Relaxed surfaces of SiCo7Pt24 (Pm-3m)

Miller indices refer to the conventional cell with roughly a = 7.7 Å. A slab's termination, or an adsorbate's site, needn't be the most stable one. Unless it was free, the lattice is the bulk crystal's, which may come from another functional.

A (111) slab (14 Co, 48 Pt and 2 Si atoms, net moment 42.8 μB), relaxed in r2SCAN with the first 32 atoms held:
64
Lattice="10.9501 0 0 5.4751 9.4831 0 0 0 20.9317" pbc="T T F"
Co 2.738 1.581 9.347
Pt 5.475 1.584 9.342
Co 8.213 1.581 9.347
Pt 4.109 3.95 9.342
Pt 6.841 3.95 9.342
Pt 9.582 3.953 9.347
Pt 12.318 3.953 9.347
Co 5.475 6.322 9.347
Pt 8.214 6.322 9.347
Co 10.95 6.322 9.347
Pt 13.686 6.322 9.347
Pt 9.582 8.691 9.347
Pt 12.318 8.691 9.347
Pt 10.95 1.577 9.351
Pt 6.841 8.694 9.351
Pt 15.059 8.694 9.351
Si 0 0 11.582
Pt 2.732 0 11.582
Co 5.475 0 11.582
Pt 8.218 0 11.582
Pt 1.366 2.366 11.582
Pt 4.107 2.371 11.583
Pt 6.843 2.371 11.583
Pt 9.584 2.366 11.582
Co 2.738 4.742 11.582
Pt 5.475 4.74 11.583
Co 8.213 4.742 11.582
Pt 10.95 4.743 11.58
Pt 4.109 7.117 11.582
Pt 6.841 7.117 11.582
Pt 9.582 7.112 11.58
Pt 12.318 7.112 11.58
Pt 1.387 0.801 7.128
Pt 4.087 0.803 7.113
Pt 6.863 0.803 7.113
Pt 9.563 0.801 7.128
Pt 2.739 3.138 7.113
Pt 8.211 3.138 7.113
Pt 4.127 5.542 7.113
Pt 6.823 5.542 7.113
Pt 9.603 5.544 7.13
Pt 12.297 5.544 7.13
Pt 5.475 7.881 7.128
Pt 10.95 7.877 7.13
Co 10.95 3.157 7.156
Co 8.209 7.905 7.156
Co 13.691 7.905 7.156
Si 5.475 3.161 7.325
Pt 1.34 0.774 13.78
Pt 4.127 0.778 13.795
Pt 6.823 0.778 13.795
Pt 9.61 0.774 13.78
Pt 2.737 3.186 13.795
Co 5.475 3.161 13.776
Pt 8.213 3.186 13.795
Co 10.95 3.179 13.796
Pt 4.085 5.52 13.795
Pt 6.865 5.52 13.795
Pt 9.562 5.52 13.803
Pt 12.339 5.52 13.803
Pt 5.475 7.936 13.78
Co 8.228 7.893 13.796
Pt 10.95 7.925 13.803
Co 13.672 7.893 13.796

A (111) slab with H2O added as an adsorbate (14 Co, 2 H, 1 O, 48 Pt and 2 Si atoms, net moment 43 μB), relaxed in r2SCAN with the first 32 atoms held:
67
Lattice="10.9501 0 0 5.4751 9.4831 0 0 0 20.9317" pbc="T T F"
Pt 1.34 0.774 5.902
Pt 4.127 0.778 5.886
Pt 6.823 0.778 5.886
Pt 9.61 0.774 5.902
Pt 2.737 3.186 5.886
Co 5.475 3.161 5.905
Pt 8.213 3.186 5.886
Co 10.95 3.179 5.886
Pt 4.085 5.52 5.886
Pt 6.865 5.52 5.886
Pt 9.562 5.52 5.879
Pt 12.339 5.52 5.879
Pt 5.475 7.936 5.902
Co 8.228 7.893 5.886
Pt 10.95 7.925 5.879
Co 13.672 7.893 5.886
Si 0 0 8.1
Pt 2.732 0 8.1
Co 5.475 0 8.1
Pt 8.218 0 8.1
Pt 1.366 2.366 8.1
Pt 4.107 2.371 8.098
Pt 6.843 2.371 8.098
Pt 9.584 2.366 8.1
Co 2.738 4.742 8.1
Pt 5.475 4.74 8.098
Co 8.213 4.742 8.1
Pt 10.95 4.743 8.101
Pt 4.109 7.117 8.1
Pt 6.841 7.117 8.1
Pt 9.582 7.112 8.101
Pt 12.318 7.112 8.101
Pt 5.464 1.569 10.298
Pt 10.944 1.565 10.275
Pt 4.094 3.946 10.3
Pt 6.844 3.949 10.317
Pt 9.583 3.956 10.303
Pt 12.314 3.955 10.3
Pt 8.22 6.32 10.301
Pt 13.684 6.325 10.33
Pt 6.831 8.693 10.277
Pt 9.584 8.687 10.298
Pt 12.321 8.689 10.332
Pt 15.044 8.685 10.312
Co 2.724 1.572 10.371
Co 8.211 1.579 10.377
Co 5.474 6.32 10.377
Co 10.956 6.323 10.375
Si 5.482 3.154 12.337
Pt 1.364 0.786 12.527
Pt 4.062 0.79 12.547
Pt 9.555 0.821 12.526
Pt 2.715 3.121 12.547
Co 10.95 3.149 12.498
Pt 9.606 5.545 12.541
Pt 12.29 5.523 12.535
Pt 5.488 7.864 12.521
Co 8.206 7.906 12.498
Pt 10.929 7.878 12.535
Pt 6.824 0.874 12.557
Pt 8.233 3.16 12.562
Pt 4.168 5.469 12.552
Pt 6.855 5.549 12.556
Co 13.702 7.895 12.599
O 13.619 7.934 14.732
H 12.736 7.6 14.945
H 13.596 8.88 14.941

A (111) slab with NH3 added as an adsorbate (14 Co, 3 H, 1 N, 48 Pt and 2 Si atoms, net moment 42.9 μB), relaxed in r2SCAN with the first 32 atoms held:
68
Lattice="10.9501 0 0 5.4751 9.4831 0 0 0 20.9317" pbc="T T F"
Pt 1.34 0.774 5.902
Pt 4.127 0.778 5.886
Pt 6.823 0.778 5.886
Pt 9.61 0.774 5.902
Pt 2.737 3.186 5.886
Co 5.475 3.161 5.905
Pt 8.213 3.186 5.886
Co 10.95 3.179 5.886
Pt 4.085 5.52 5.886
Pt 6.865 5.52 5.886
Pt 9.562 5.52 5.879
Pt 12.339 5.52 5.879
Pt 5.475 7.936 5.902
Co 8.228 7.893 5.886
Pt 10.95 7.925 5.879
Co 13.672 7.893 5.886
Si 0 0 8.1
Pt 2.732 0 8.1
Co 5.475 0 8.1
Pt 8.218 0 8.1
Pt 1.366 2.366 8.1
Pt 4.107 2.371 8.098
Pt 6.843 2.371 8.098
Pt 9.584 2.366 8.1
Co 2.738 4.742 8.1
Pt 5.475 4.74 8.098
Co 8.213 4.742 8.1
Pt 10.95 4.743 8.101
Pt 4.109 7.117 8.1
Pt 6.841 7.117 8.1
Pt 9.582 7.112 8.101
Pt 12.318 7.112 8.101
Pt 5.489 1.569 10.296
Pt 10.958 1.564 10.274
Pt 4.108 3.95 10.318
Pt 6.86 3.945 10.296
Pt 9.586 3.955 10.297
Pt 12.317 3.957 10.301
Pt 8.214 6.326 10.336
Pt 13.682 6.32 10.302
Pt 6.861 8.683 10.32
Pt 9.578 8.69 10.337
Pt 12.317 8.686 10.297
Pt 15.074 8.694 10.274
Co 2.741 1.58 10.375
Co 8.229 1.571 10.37
Co 5.477 6.32 10.375
Co 10.945 6.325 10.373
Si 5.464 3.168 12.339
Pt 1.398 0.827 12.522
Pt 6.895 0.788 12.546
Pt 9.59 0.786 12.527
Pt 8.238 3.118 12.546
Co 10.949 3.15 12.498
Pt 9.613 5.519 12.531
Pt 12.293 5.547 12.541
Pt 5.455 7.859 12.522
Pt 10.975 7.881 12.531
Co 13.695 7.909 12.498
Pt 4.137 0.895 12.555
Pt 2.711 3.166 12.561
Pt 4.09 5.549 12.561
Pt 6.771 5.458 12.553
Co 8.206 7.904 12.641
N 8.226 7.898 14.715
H 9.003 7.347 15.066
H 7.363 7.501 15.073
H 8.316 8.845 15.068

A (111) slab (14 Co, 48 Pt and 2 Si atoms, net moment 43.2 μB), relaxed in r2SCAN with the first 32 atoms held:
64
Lattice="10.9501 0 0 5.4751 9.4831 0 0 0 20.9317" pbc="T T F"
Pt 1.34 0.774 5.902
Pt 4.127 0.778 5.886
Pt 6.823 0.778 5.886
Pt 9.61 0.774 5.902
Pt 2.737 3.186 5.886
Co 5.475 3.161 5.905
Pt 8.213 3.186 5.886
Co 10.95 3.179 5.886
Pt 4.085 5.52 5.886
Pt 6.865 5.52 5.886
Pt 9.562 5.52 5.879
Pt 12.339 5.52 5.879
Pt 5.475 7.936 5.902
Co 8.228 7.893 5.886
Pt 10.95 7.925 5.879
Co 13.672 7.893 5.886
Si 0 0 8.1
Pt 2.732 0 8.1
Co 5.475 0 8.1
Pt 8.218 0 8.1
Pt 1.366 2.366 8.1
Pt 4.107 2.371 8.098
Pt 6.843 2.371 8.098
Pt 9.584 2.366 8.1
Co 2.738 4.742 8.1
Pt 5.475 4.74 8.098
Co 8.213 4.742 8.1
Pt 10.95 4.743 8.101
Pt 4.109 7.117 8.1
Pt 6.841 7.117 8.1
Pt 9.582 7.112 8.101
Pt 12.318 7.112 8.101
Pt 5.48 1.575 10.308
Pt 10.952 1.576 10.287
Pt 4.102 3.953 10.313
Pt 6.851 3.95 10.308
Pt 9.585 3.957 10.306
Pt 12.316 3.958 10.305
Pt 8.216 6.321 10.308
Pt 13.681 6.321 10.305
Pt 6.84 8.695 10.286
Pt 9.584 8.691 10.309
Pt 12.316 8.687 10.305
Pt 15.062 8.693 10.287
Co 2.735 1.58 10.378
Co 8.221 1.576 10.377
Co 5.475 6.324 10.378
Co 10.947 6.324 10.378
Si 5.476 3.159 12.331
Pt 1.395 0.794 12.53
Pt 9.579 0.792 12.533
Co 10.949 3.156 12.5
Pt 9.592 5.546 12.54
Pt 12.291 5.548 12.541
Pt 5.484 7.878 12.529
Co 8.208 7.905 12.496
Pt 10.943 7.886 12.54
Co 13.692 7.906 12.5
Pt 4.107 0.829 12.555
Pt 6.876 0.794 12.552
Pt 2.724 3.147 12.554
Pt 8.224 3.131 12.552
Pt 4.113 5.548 12.554
Pt 6.812 5.514 12.554
